Relaxed surfaces of GdPt (Pnma)

Miller indices refer to the conventional cell with roughly a = 7.2 Å, b = 4.5 Å, c = 5.7 Å. A slab's termination, or an adsorbate's site, needn't be the most stable one. Unless it was free, the lattice is the bulk crystal's, which may come from another functional.

A (210) slab (16 Gd and 16 Pt atoms, net moment 117.8 μB), relaxed in r2SCAN+rVV10:
32
Lattice="5.5869 0 0 0 11.4404 0 0 0 24.6373" pbc="T T F"
Pt 4.722 1.523 7.882
Gd 4.699 4.473 7.858
Pt 3.658 7.243 7.882
Gd 3.682 10.194 7.858
Gd 1.991 2.095 8.48
Gd 0.803 7.816 8.48
Pt 1.839 5.041 8.599
Pt 0.955 10.761 8.599
Pt 3.658 3.736 10.441
Pt 4.722 9.456 10.441
Gd 4.82 0.978 10.627
Gd 3.56 6.699 10.627
Gd 0.768 4.348 11.219
Gd 2.025 10.068 11.219
Pt 1.96 1.61 11.357
Pt 0.834 7.33 11.357
Pt 3.627 0.228 13.28
Pt 4.753 5.949 13.28
Gd 3.562 3.21 13.419
Gd 4.819 8.931 13.419
Gd 0.767 0.86 14.01
Gd 2.027 6.58 14.01
Pt 0.865 3.823 14.197
Pt 1.929 9.543 14.197
Pt 4.632 2.517 16.038
Pt 3.748 8.238 16.038
Gd 4.784 5.463 16.157
Gd 3.596 11.183 16.157
Pt 0.865 0.315 16.756
Gd 1.905 3.085 16.779
Pt 1.929 6.036 16.756
Gd 0.888 8.805 16.779

A (001) slab (8 Gd and 8 Pt atoms, net moment 58.7 μB), relaxed in r2SCAN+rVV10:
16
Lattice="4.479 0 0 0 7.116 0 0 0 24.9746" pbc="T T F"
Gd 3.359 4.762 7.792
Pt 1.12 6.631 7.967
Gd 3.359 1.262 8.844
Pt 1.12 3.213 8.82
Pt 3.359 3.833 10.559
Gd 1.12 5.759 10.554
Pt 3.359 0.323 11.583
Gd 1.12 2.235 11.647
Gd 3.359 4.881 13.328
Pt 1.12 6.793 13.392
Gd 3.359 1.357 14.421
Pt 1.12 3.283 14.416
Gd 1.12 5.854 16.13
Pt 3.359 3.903 16.154
Pt 3.359 0.485 17.008
Gd 1.12 2.354 17.183

A (101) slab (12 Gd and 12 Pt atoms, net moment 88 μB), relaxed in r2SCAN+rVV10:
24
Lattice="4.479 0 0 0 9.0472 0 0 0 28.2047" pbc="T T F"
Gd 1.12 6.41 7.911
Pt 3.359 4.898 8.787
Gd 1.12 2.878 8.879
Pt 1.12 8.878 9.348
Pt 3.359 1.469 10.136
Gd 3.359 7.431 10.486
Pt 1.12 5.39 10.589
Gd 3.359 3.858 11.693
Gd 1.12 0.875 12.058
Gd 1.12 6.358 13.324
Pt 3.359 8.331 13.251
Pt 1.12 3.329 13.609
Pt 3.359 4.874 14.596
Gd 3.359 1.845 14.88
Pt 1.12 8.919 14.953
Gd 3.359 7.328 16.147
Gd 1.12 4.346 16.512
Pt 3.359 2.813 17.616
Gd 1.12 0.772 17.718
Pt 1.12 6.734 18.069
Pt 3.359 8.372 18.857
Gd 3.359 5.325 19.325
Pt 1.12 3.306 19.418
Gd 3.359 1.793 20.293

A (100) slab (8 Gd and 8 Pt atoms, net moment 58.4 μB), relaxed in r2SCAN+rVV10:
16
Lattice="4.479 0 0 0 5.5869 0 0 0 28.9817" pbc="T T F"
Pt 1.12 4.776 7.936
Gd 1.12 1.991 8.725
Gd 3.359 4.762 9.63
Pt 3.359 1.9 10.536
Pt 1.12 3.588 11.265
Gd 1.12 0.756 12.223
Gd 3.359 3.577 13.204
Pt 3.359 0.862 14.172
Pt 1.12 4.725 14.809
Gd 1.12 2.01 15.778
Gd 3.359 4.831 16.759
Pt 3.359 1.999 17.717
Pt 1.12 3.687 18.446
Gd 1.12 0.825 19.352
Gd 3.359 3.596 20.257
Pt 3.359 0.811 21.046
